Relaxed structures: Pm-3m CsCl(110) on R-3m Cs2O(0001)

6 cells of CsCl(110) on 10 of Cs2O(0001), with [1-11] along [10-10]; the film is strained by +3.6% and +1.5% in the plane and −1.7% along its normal. The learned potential PET-MAD placed the film on the substrate, for up to three pairs of terminations. DFT then relaxed up to 6 Å on each side of the interface, with the rest of the substrate held and the rest of the film rigid, and the same atoms of each slab alone.

The interface (42 Cl, 102 Cs and 30 O atoms), relaxed in r2SCAN+rVV10:
174
Lattice="0 7.1961 0 -20.7733 0 0 0 0 50.4" pbc="T T F"
Cs -20.768 0.002 7.034
Cs -16.613 0.002 7.034
Cs -12.458 0.002 7.034
Cs -8.304 0.002 7.034
Cs -4.149 0.002 7.034
Cs -18.691 3.6 7.034
Cs -14.536 3.6 7.034
Cs -10.381 3.6 7.034
Cs -6.226 3.6 7.034
Cs -2.072 3.6 7.034
O -16.62 2.414 8.585
O -12.465 2.414 8.585
O -8.311 2.414 8.585
O -4.156 2.414 8.585
O -0.001 2.414 8.585
O -18.697 6.012 8.585
O -14.543 6.012 8.585
O -10.388 6.012 8.585
O -6.233 6.012 8.585
O -2.079 6.012 8.585
Cs -18.689 1.201 10.051
Cs -14.534 1.201 10.051
Cs -10.379 1.201 10.051
Cs -6.225 1.201 10.051
Cs -2.07 1.201 10.051
Cs -20.766 4.799 10.051
Cs -16.611 4.799 10.051
Cs -12.457 4.799 10.051
Cs -8.302 4.799 10.051
Cs -4.147 4.799 10.051
Cs -16.619 2.399 13.366
Cs -12.464 2.399 13.366
Cs -8.309 2.399 13.366
Cs -4.155 2.399 13.366
Cs 0 2.399 13.366
Cs -18.696 5.997 13.366
Cs -14.541 5.997 13.366
Cs -10.387 5.997 13.366
Cs -6.232 5.997 13.366
Cs -2.077 5.997 13.366
O -18.696 1.199 14.883
O -14.541 1.199 14.883
O -10.387 1.199 14.883
O -6.232 1.199 14.883
O -2.077 1.199 14.883
O -16.619 4.797 14.883
O -12.464 4.797 14.883
O -8.309 4.797 14.883
O -4.155 4.797 14.883
O 0 4.797 14.883
Cs -16.619 0 16.4
Cs -12.464 0 16.4
Cs -8.309 0 16.4
Cs -4.155 0 16.4
Cs 0 0 16.4
Cs -18.696 3.598 16.4
Cs -14.541 3.598 16.4
Cs -10.387 3.598 16.4
Cs -6.232 3.598 16.4
Cs -2.077 3.598 16.4
Cs -10.445 1.185 19.699
Cs -6.197 1.208 19.728
Cs -2.059 1.159 19.681
Cs -18.729 1.267 19.737
Cs -8.253 4.739 19.72
Cs -16.674 4.811 19.722
Cs -12.45 4.843 19.741
Cs -4.234 4.81 19.674
Cs -14.477 1.18 19.765
Cs -20.694 4.794 19.752
O -2.103 3.617 21.046
O -16.641 0.059 21.142
O -14.581 3.62 21.127
O -8.322 7.191 21.084
O -10.373 3.584 21.166
O -4.138 7.179 21.216
O -0.01 7.192 21.224
O -6.205 3.579 21.319
O -18.666 3.598 21.394
O -12.388 7.165 21.397
Cs -2.121 5.912 22.648
Cs -8.344 2.273 22.7
Cs -16.593 2.409 22.72
Cs -4.059 2.446 22.673
Cs -14.594 5.947 22.735
Cs -10.259 5.965 22.699
Cs -0.054 2.375 22.771
Cs -12.431 2.472 22.751
Cs -6.201 6.013 22.783
Cs -18.66 6.136 22.76
Cl -8.238 0.432 26.202
Cl -18.618 0.461 26.233
Cs -18.625 4.006 26.206
Cl -4.763 5.217 26.246
Cs -15.143 1.615 26.306
Cs -4.814 1.587 26.332
Cl -1.331 2.849 26.266
Cl -11.675 2.862 26.304
Cs -8.228 4.077 26.256
Cl -15.185 5.193 26.286
Cs -11.736 6.449 26.277
Cs -1.266 6.479 26.34
Cl -13.432 0.432 29.067
Cl -3.046 0.435 29.078
Cs -9.955 1.641 29.064
Cs -20.337 1.661 29.078
Cl -16.903 2.827 29.051
Cl -6.52 2.834 29.061
Cs -13.431 4.035 29.088
Cs -3.045 4.035 29.067
Cl -20.334 5.235 29.055
Cl -9.963 5.251 29.05
Cs -16.91 6.42 29.066
Cs -6.52 6.42 29.076
Cl -18.624 0.437 31.917
Cl -8.238 0.437 31.917
Cs -15.162 1.636 31.917
Cs -4.775 1.636 31.917
Cl -11.7 2.836 31.917
Cl -1.313 2.836 31.917
Cs -18.624 4.035 31.917
Cs -8.238 4.035 31.917
Cl -15.162 5.234 31.917
Cl -4.775 5.234 31.917
Cs -11.7 6.434 31.917
Cs -1.313 6.434 31.917
Cl -13.431 0.437 34.762
Cl -3.044 0.437 34.762
Cs -20.355 1.636 34.762
Cs -9.969 1.636 34.762
Cl -16.893 2.836 34.762
Cl -6.506 2.836 34.762
Cs -13.431 4.035 34.762
Cs -3.044 4.035 34.762
Cl -20.355 5.234 34.762
Cl -9.969 5.234 34.762
Cs -16.893 6.434 34.762
Cs -6.506 6.434 34.762
Cl -18.624 0.437 37.608
Cl -8.238 0.437 37.608
Cs -15.162 1.636 37.608
Cs -4.775 1.636 37.608
Cl -11.7 2.836 37.608
Cl -1.313 2.836 37.608
Cs -18.624 4.035 37.608
Cs -8.238 4.035 37.608
Cl -15.162 5.234 37.608
Cl -4.775 5.234 37.608
Cs -11.7 6.434 37.608
Cs -1.313 6.434 37.608
Cl -13.432 0.439 40.488
Cl -3.046 0.439 40.488
Cs -20.345 1.644 40.472
Cs -9.958 1.644 40.472
Cl -16.895 2.837 40.488
Cl -6.508 2.837 40.488
Cs -13.42 4.043 40.472
Cs -3.034 4.043 40.472
Cl -20.357 5.236 40.488
Cl -9.97 5.236 40.488
Cs -16.883 6.441 40.472
Cs -6.496 6.441 40.472
Cl -18.624 0.432 43.293
Cl -8.238 0.432 43.293
Cs -15.158 1.636 43.31
Cs -4.771 1.636 43.31
Cl -11.7 2.831 43.293
Cl -1.313 2.831 43.293
Cs -18.62 4.035 43.31
Cs -8.233 4.035 43.31
Cl -15.162 5.229 43.293
Cl -4.775 5.229 43.293
Cs -11.695 6.434 43.31
Cs -1.309 6.434 43.31

The strained slab of Pm-3m CsCl(110) alone (42 Cl and 42 Cs atoms), relaxed in r2SCAN+rVV10:
84
Lattice="0 7.1961 0 -20.7733 0 0 0 0 30.24" pbc="T T F"
Cl -18.625 0.428 6.58
Cl -8.245 0.422 6.583
Cs -15.151 1.637 6.575
Cs -4.761 1.64 6.568
Cl -11.711 2.819 6.584
Cl -1.317 2.828 6.579
Cs -18.608 4.04 6.564
Cs -8.242 4.031 6.569
Cl -15.163 5.226 6.594
Cl -4.772 5.229 6.578
Cs -11.703 6.426 6.571
Cs -1.315 6.429 6.57
Cl -13.433 0.434 9.394
Cl -3.046 0.429 9.397
Cs -20.356 1.628 9.397
Cs -9.971 1.626 9.404
Cl -16.903 2.829 9.399
Cl -6.51 2.84 9.384
Cs -13.429 4.032 9.41
Cs -3.05 4.031 9.406
Cl -20.362 5.222 9.394
Cl -9.968 5.224 9.399
Cs -16.909 6.429 9.411
Cs -6.505 6.433 9.4
Cl -18.63 0.436 12.283
Cl -8.243 0.436 12.283
Cs -15.168 1.635 12.283
Cs -4.781 1.635 12.283
Cl -11.706 2.834 12.283
Cl -1.319 2.834 12.283
Cs -18.63 4.034 12.283
Cs -8.243 4.034 12.283
Cl -15.168 5.233 12.283
Cl -4.781 5.233 12.283
Cs -11.706 6.433 12.283
Cs -1.319 6.433 12.283
Cl -13.437 0.436 15.128
Cl -3.05 0.436 15.128
Cs -20.361 1.635 15.128
Cs -9.975 1.635 15.128
Cl -16.899 2.834 15.128
Cl -6.512 2.834 15.128
Cs -13.437 4.034 15.128
Cs -3.05 4.034 15.128
Cl -20.361 5.233 15.128
Cl -9.975 5.233 15.128
Cs -16.899 6.433 15.128
Cs -6.512 6.433 15.128
Cl -18.63 0.436 17.974
Cl -8.243 0.436 17.974
Cs -15.168 1.635 17.974
Cs -4.781 1.635 17.974
Cl -11.706 2.834 17.974
Cl -1.319 2.834 17.974
Cs -18.63 4.034 17.974
Cs -8.243 4.034 17.974
Cl -15.168 5.233 17.974
Cl -4.781 5.233 17.974
Cs -11.706 6.433 17.974
Cs -1.319 6.433 17.974
Cs -20.351 1.643 20.838
Cs -9.964 1.643 20.838
Cs -13.426 4.041 20.838
Cs -3.039 4.041 20.838
Cs -16.888 6.44 20.838
Cs -6.502 6.44 20.838
Cl -13.438 0.437 20.854
Cl -3.051 0.437 20.854
Cl -16.9 2.836 20.854
Cl -6.514 2.836 20.854
Cl -20.363 5.235 20.854
Cl -9.976 5.235 20.854
Cl -18.63 0.431 23.659
Cl -8.243 0.431 23.659
Cs -15.163 1.635 23.676
Cs -4.777 1.635 23.676
Cl -11.706 2.829 23.659
Cl -1.319 2.829 23.659
Cs -18.625 4.034 23.676
Cs -8.239 4.034 23.676
Cl -15.168 5.228 23.659
Cl -4.781 5.228 23.659
Cs -11.701 6.433 23.676
Cs -1.314 6.433 23.676
